Relaxed surfaces of LuGeSe3 (P-31c)

Miller indices refer to the conventional cell with roughly a = 6.7 Å, c = 13.1 Å. A slab's termination, or an adsorbate's site, needn't be the most stable one. Unless it was free, the lattice is the bulk crystal's, which may come from another functional.

A (0001) slab (4 Ge, 4 Lu and 12 Se atoms), relaxed in r2SCAN+rVV10:
20
Lattice="6.7203 0 0 -3.3602 5.82 0 0 0 25.49" pbc="T T F"
Se 1.07 1.937 7.609
Se -2.217 3.925 7.609
Se 1.148 5.778 7.609
Ge 3.36 1.94 8.211
Lu 0 0 9.378
Lu 0 3.88 9.369
Ge 3.36 1.94 10.566
Se -1.061 1.943 11.146
Se 2.208 3.929 11.146
Se -1.147 5.768 11.146
Se 4.507 0.052 14.344
Se 1.152 1.891 14.344
Se 4.422 3.877 14.344
Ge 0 3.88 14.924
Lu 0 0 16.112
Lu 3.36 1.94 16.121
Ge 0 3.88 17.279
Se 2.212 0.042 17.881
Se 5.578 1.895 17.881
Se 2.29 3.883 17.881
